Relaxed crystal structures

MgTi2Au (I4/mmm), relaxed in r2SCAN:
{"group": "I4/mmm", "cell": {"a": 4.309, "c": 14.961}, "sites": [["Mg", "4d", 0, 0.5, 0.25], ["Ti", "4c", 0, 0.5, 0], ["Ti", "4e", 0, 0, 0.1114], ["Au", "4e", 0, 0, 0.3722]]}

MgTi2Au (P42/mmc), relaxed in r2SCAN:
{"group": "P4_2/mmc", "cell": {"a": 5.068, "c": 5.318}, "sites": [["Mg", "2e", 0, 0, 0.25], ["Au", "2c", 0, 0.5, 0], ["Ti", "4k", 0.2661, 0.5, 0.5]]}

MgTi2Au (P4/nmm), relaxed in r2SCAN:
{"group": "P4/nmm", "origin": 2, "cell": {"a": 3.229, "c": 13.809}, "sites": [["Mg", "2c", 0.25, 0.25, 0.0826], ["Au", "2c", 0.25, 0.25, 0.7955], ["Ti", "2c", 0.25, 0.25, 0.3197], ["Ti", "2c", 0.25, 0.25, 0.5608]]}

MgTi2Au (Pmmm), relaxed in r2SCAN:
{"group": "Pmmm", "cell": {"a": 5.205, "b": 5.131, "c": 20.639}, "sites": [["Au", "1a", 0, 0, 0], ["Mg", "2o", 0.5, 0.2508, 0], ["Mg", "2r", 0, 0.5, 0.0679], ["Au", "2t", 0.5, 0.5, 0.1309], ["Mg", "4w", 0.2507, 0, 0.1305], ["Ti", "2r", 0, 0.5, 0.204], ["Au", "2q", 0, 0, 0.2565], ["Ti", "4v", 0.5, 0.2562, 0.2565], ["Ti", "2r", 0, 0.5, 0.3198], ["Au", "2t", 0.5, 0.5, 0.3785], ["Ti", "4w", 0.2521, 0, 0.3779], ["Ti", "2r", 0, 0.5, 0.4394], ["Au", "1c", 0, 0, 0.5], ["Ti", "2p", 0.5, 0.2484, 0.5]]}

MgTi2Au (Pmmm), relaxed in r2SCAN:
{"group": "Pmmm", "cell": {"a": 5.172, "b": 5.147, "c": 51.767}, "sites": [["Au", "1a", 0, 0, 0], ["Mg", "2o", 0.5, 0.2497, 0], ["Mg", "2r", 0, 0.5, 0.0264], ["Au", "2t", 0.5, 0.5, 0.053], ["Mg", "4w", 0.2505, 0, 0.0529], ["Mg", "2r", 0, 0.5, 0.0793], ["Au", "2q", 0, 0, 0.1053], ["Mg", "4v", 0.5, 0.2503, 0.1055], ["Mg", "2r", 0, 0.5, 0.1326], ["Au", "2t", 0.5, 0.5, 0.1581], ["Mg", "4w", 0.2502, 0, 0.1576], ["Ti", "2r", 0, 0.5, 0.1868], ["Au", "2q", 0, 0, 0.208], ["Ti", "4v", 0.5, 0.2528, 0.2079], ["Ti", "2r", 0, 0.5, 0.2331], ["Au", "2t", 0.5, 0.5, 0.2566], ["Ti", "4w", 0.2543, 0, 0.2564], ["Ti", "2r", 0, 0.5, 0.2811], ["Au", "2q", 0, 0, 0.3052], ["Ti", "4v", 0.5, 0.2472, 0.3052], ["Ti", "2r", 0, 0.5, 0.3296], ["Au", "2t", 0.5, 0.5, 0.3538], ["Ti", "4w", 0.2531, 0, 0.3539], ["Ti", "2r", 0, 0.5, 0.3782], ["Au", "2q", 0, 0, 0.4026], ["Ti", "4v", 0.5, 0.2475, 0.4026], ["Ti", "2r", 0, 0.5, 0.427], ["Au", "2t", 0.5, 0.5, 0.4513], ["Ti", "4w", 0.253, 0, 0.4513], ["Ti", "2r", 0, 0.5, 0.4755], ["Au", "1c", 0, 0, 0.5], ["Ti", "2p", 0.5, 0.2476, 0.5]]}

MgTi2Au (Pm), relaxed in r2SCAN:
{"group": "Pm", "cell": {"a": 5.125, "b": 5.025, "c": 54.148, "beta": 89.27}, "sites": [["Mg", "1b", 0, 0.5, 0.076], ["Mg", "1b", 0.9964, 0.5, 0.1358], ["Mg", "1b", 0.0151, 0.5, 0.1916], ["Mg", "1b", 0.0159, 0.5, 0.2482], ["Mg", "1b", 0.0325, 0.5, 0.3018], ["Mg", "1b", 0.0447, 0.5, 0.3567], ["Au", "1b", 0.4887, 0.5, 0.0479], ["Mg", "1b", 0.5258, 0.5, 0.1078], ["Au", "1b", 0.5024, 0.5, 0.1665], ["Mg", "1b", 0.5424, 0.5, 0.2212], ["Au", "1b", 0.5189, 0.5, 0.2763], ["Mg", "1b", 0.5615, 0.5, 0.3312], ["Au", "1b", 0.5634, 0.5, 0.3844], ["Mg", "1a", 0.7435, 0, 0.0565], ["Au", "1a", 0.8014, 0, 0.1128], ["Mg", "1a", 0.8167, 0, 0.1674], ["Au", "1a", 0.8561, 0, 0.2218], ["Mg", "1a", 0.8285, 0, 0.2775], ["Au", "1a", 0.868, 0, 0.3319], ["Mg", "1a", 0.8475, 0, 0.3865], ["Mg", "1a", 0.2471, 0, 0.0389], ["Mg", "1a", 0.2799, 0, 0.0904], ["Mg", "1a", 0.3393, 0, 0.1418], ["Mg", "1a", 0.344, 0, 0.1965], ["Mg", "1a", 0.356, 0, 0.2504], ["Mg", "1a", 0.3568, 0, 0.3075], ["Mg", "1a", 0.3663, 0, 0.3644], ["Ti", "1b", 0.9799, 0.5, 0.021], ["Ti", "1b", 0.0795, 0.5, 0.4099], ["Ti", "1b", 0.0674, 0.5, 0.4557], ["Ti", "1b", 0.0613, 0.5, 0.5026], ["Ti", "1b", 0.055, 0.5, 0.5497], ["Ti", "1b", 0.0486, 0.5, 0.5968], ["Ti", "1b", 0.0423, 0.5, 0.6439], ["Ti", "1b", 0.036, 0.5, 0.6908], ["Ti", "1b", 0.0296, 0.5, 0.7382], ["Ti", "1b", 0.0232, 0.5, 0.7855], ["Ti", "1b", 0.0169, 0.5, 0.833], ["Ti", "1b", 0.0105, 0.5, 0.8799], ["Ti", "1b", 0.0045, 0.5, 0.927], ["Ti", "1b", 0.9981, 0.5, 0.9742], ["Au", "1a", 0.0712, 0, 0.4327], ["Ti", "2c", 0.5687, 0.2553, 0.4322], ["Au", "1b", 0.5644, 0.5, 0.4792], ["Ti", "1a", 0.3157, 0, 0.4791], ["Ti", "1a", 0.8129, 0, 0.4792], ["Au", "1a", 0.0582, 0, 0.5261], ["Ti", "2c", 0.5581, 0.2505, 0.5262], ["Au", "1b", 0.5518, 0.5, 0.5733], ["Ti", "1a", 0.3012, 0, 0.5733], ["Ti", "1a", 0.8025, 0, 0.5733], ["Au", "1a", 0.0454, 0, 0.6204], ["Ti", "2c", 0.5455, 0.2503, 0.6204], ["Au", "1b", 0.5391, 0.5, 0.6675], ["Ti", "1a", 0.2885, 0, 0.6675], ["Ti", "1a", 0.7897, 0, 0.6675], ["Au", "1a", 0.0328, 0, 0.7146], ["Ti", "2c", 0.5328, 0.2504, 0.7146], ["Au", "1b", 0.5264, 0.5, 0.7619], ["Ti", "1a", 0.275, 0, 0.7619], ["Ti", "1a", 0.7778, 0, 0.7619], ["Au", "1a", 0.0201, 0, 0.8091], ["Ti", "2c", 0.52, 0.2505, 0.8091], ["Au", "1b", 0.5137, 0.5, 0.8563], ["Ti", "1a", 0.263, 0, 0.8563], ["Ti", "1a", 0.7642, 0, 0.8563], ["Au", "1a", 0.0074, 0, 0.9034], ["Ti", "2c", 0.5072, 0.2501, 0.9033], ["Au", "1b", 0.5011, 0.5, 0.9503], ["Ti", "1a", 0.2503, 0, 0.9505], ["Ti", "1a", 0.7498, 0, 0.9504], ["Au", "1a", 0.9903, 0, 0.9972], ["Ti", "2c", 0.5009, 0.2586, 0.9969]]}

MgTi2Au (P4/mmm), relaxed in r2SCAN:
{"group": "P4/mmm", "cell": {"a": 4.371, "c": 18.478}, "sites": [["Au", "1a", 0, 0, 0], ["Mg", "1c", 0.5, 0.5, 0], ["Mg", "4i", 0, 0.5, 0.1089], ["Au", "2g", 0, 0, 0.2086], ["Ti", "2h", 0.5, 0.5, 0.2197], ["Ti", "4i", 0, 0.5, 0.3062], ["Au", "2g", 0, 0, 0.4033], ["Ti", "2h", 0.5, 0.5, 0.4023], ["Ti", "2e", 0, 0.5, 0.5]]}

MgTi2Au (F-43m), relaxed in r2SCAN:
{"group": "F-43m", "cell": {"a": 6.521}, "sites": [["Ti", "4a", 0, 0, 0], ["Ti", "4c", 0.25, 0.25, 0.25], ["Mg", "4b", 0.5, 0.5, 0.5], ["Au", "4d", 0.75, 0.75, 0.75]]}

MgTi2Au (P21/m), relaxed in r2SCAN:
{"group": "P2_1/m", "cell": {"a": 5.694, "b": 4.697, "c": 5.93, "beta": 117.95}, "sites": [["Mg", "2e", 0.1588, 0.25, 0.3542], ["Ti", "2e", 0.2061, 0.25, 0.8685], ["Ti", "2e", 0.6739, 0.25, 0.8355], ["Au", "2e", 0.6681, 0.25, 0.3476]]}

MgTi2Au (P21), relaxed in r2SCAN:
{"group": "P2_1", "cell": {"a": 5.039, "b": 7.391, "c": 22.851, "beta": 91.51}, "sites": [["Mg", "2a", 0.1175, 0, 0.3866], ["Mg", "2a", 0.1677, 0.6701, 0.4941], ["Mg", "2a", 0.2056, 0.9323, 0.6314], ["Mg", "2a", 0.285, 0.6228, 0.3508], ["Mg", "2a", 0.3232, 0.3151, 0.4361], ["Mg", "2a", 0.357, 0.3285, 0.5721], ["Ti", "2a", 0.0098, 0.0286, 0.0778], ["Ti", "2a", 0.0251, 0.5286, 0.2346], ["Ti", "2a", 0.221, 0.6497, 0.7234], ["Ti", "2a", 0.2256, 0.4108, 0.8051], ["Ti", "2a", 0.2355, 0.1541, 0.8829], ["Ti", "2a", 0.2455, 0.9045, 0.9598], ["Ti", "2a", 0.255, 0.652, 0.0393], ["Ti", "2a", 0.264, 0.4056, 0.1171], ["Ti", "2a", 0.2737, 0.1542, 0.1957], ["Ti", "2a", 0.2901, 0.9018, 0.2689], ["Ti", "2a", 0.4713, 0.028, 0.7647], ["Ti", "2a", 0.4913, 0.5286, 0.9221], ["Au", "2a", 0.2115, 0.2861, 0.6871], ["Au", "2a", 0.2316, 0.7799, 0.8425], ["Au", "2a", 0.2499, 0.2787, 0.0001], ["Au", "2a", 0.2695, 0.7781, 0.1562], ["Au", "2a", 0.2846, 0.2731, 0.314], ["Au", "2a", 0.3163, 0.0169, 0.5061]]}
